Relaxed structures: Ca2RuRhO6

Films of Ca2RuRhO6 with (110) faces were cut to different thicknesses. Each has the bulk's composition, and bare surfaces. Indices refer to the conventional cell of the ordered crystal (C2/m). The in-plane lattice was held at the bulk's, and all atoms relaxed.

Ca2RuRhO6 (C2/m), spin-polarized, relaxed in PBEsol:
{"group": "C2/m", "cell": {"a": 9.665, "b": 3.12, "c": 7.227, "beta": 90.22}, "sites": [["Ca", "4i", 0.2492, 0, 0.2462], ["O", "4i", 0.0715, 0, 0.7463], ["O", "4i", 0.1248, 0.5, 0.4466], ["O", "4i", 0.1296, 0.5, 0.0491], ["Rh", "2a", 0, 0, 0], ["Ru", "2c", 0, 0, 0.5]]}

The (110) surface of Ca2RuRhO6 (C2/m), 5.9 Å film, spin-polarized, relaxed in PBEsol:
20
Lattice="7.2266 0.0001 0 -0.0189 5.0781 0 0 0 18.1968" pbc="T T F"
O 3.549 0.685 6.525
O 0.078 0.762 6.494
Ca 5.44 1.841 7.025
O 1.81 3.935 7.332
Ca 1.743 1.75 7.698
Rh 7.2 4.44 7.717
Ru 3.566 4.464 7.775
O 5.38 5.009 8.208
O 3.88 2.599 8.512
O 6.923 2.63 8.551
O 0.266 4.651 9.646
O 3.309 4.683 9.685
O 1.808 2.272 9.989
Ru 3.623 2.817 10.422
Ca 5.465 0.453 10.499
Rh 7.215 2.842 10.48
O 5.378 3.347 10.865
Ca 1.767 0.363 11.172
O 7.129 1.441 11.703
O 3.659 1.519 11.672

The (110) surface of Ca2RuRhO6 (C2/m), 8.9 Å film, spin-polarized, relaxed in PBEsol (doubtful):
30
Lattice="7.2266 0.0001 0 -0.0189 5.0781 0 0 0 21.1657" pbc="T T F"
O 0.167 0.725 6.562
O 3.445 0.707 6.574
Ca 5.44 1.815 6.967
O 1.803 3.753 7.313
Rh -0.013 4.292 7.652
Ru 3.525 4.332 7.663
Ca 1.734 1.61 8.023
O 5.371 4.877 7.952
O 6.845 2.516 8.699
O 3.972 2.579 8.685
O 0.279 4.831 9.519
O 3.259 4.802 9.519
Ca 5.439 0.865 9.945
O 1.817 2.529 10.273
Ru 3.594 3.162 10.583
Rh 7.208 3.162 10.583
O 5.372 3.794 10.892
Ca 1.769 0.38 11.221
O 3.929 1.522 11.647
O 6.91 1.492 11.647
O 3.217 3.744 12.481
O 0.343 3.807 12.467
Ca 5.454 4.713 13.143
O 1.818 1.446 13.214
Ru 3.664 1.991 13.502
Rh 7.201 2.031 13.514
O 5.386 2.57 13.853
Ca 1.749 4.508 14.199
O 3.763 0.538 14.592
O 7.041 0.52 14.604

The (110) surface of Ca2RuRhO6 (C2/m), 11.9 Å film, spin-polarized, relaxed in PBEsol:
40
Lattice="7.2266 0.0001 0 -0.0189 5.0781 0 0 0 24.1347" pbc="T T F"
O 0.183 0.723 6.578
O 3.453 0.686 6.562
Ca 5.452 1.802 6.955
O 1.807 3.734 7.313
Rh -0.004 4.279 7.66
Ru 3.526 4.323 7.66
O 5.375 4.859 7.942
Ca 1.744 1.593 8.049
O 6.858 2.5 8.702
O 3.97 2.561 8.684
O 0.293 4.827 9.523
O 3.241 4.812 9.513
Ca 5.438 0.921 9.905
O 1.816 2.527 10.295
Ru 3.592 3.176 10.576
Rh 7.209 3.169 10.587
O 5.372 3.826 10.813
Ca 1.766 0.432 11.277
O 6.864 1.486 11.681
O 3.981 1.554 11.694
O 3.208 3.81 12.441
O 0.325 3.878 12.454
Ca 5.422 4.933 12.857
O 1.817 1.539 13.322
Rh 7.206 2.196 13.548
Ru 3.597 2.189 13.559
O 5.372 2.838 13.839
Ca 1.751 4.444 14.229
O 6.895 0.538 14.611
O 3.947 0.553 14.621
O 0.331 2.865 15.432
O 3.219 2.804 15.451
Ca 5.445 3.772 16.085
O 1.814 0.506 16.193
Ru 3.663 1.042 16.475
Rh 7.192 1.086 16.474
O 5.382 1.631 16.822
Ca 1.737 3.563 17.18
O 7.006 4.642 17.556
O 3.735 4.679 17.572
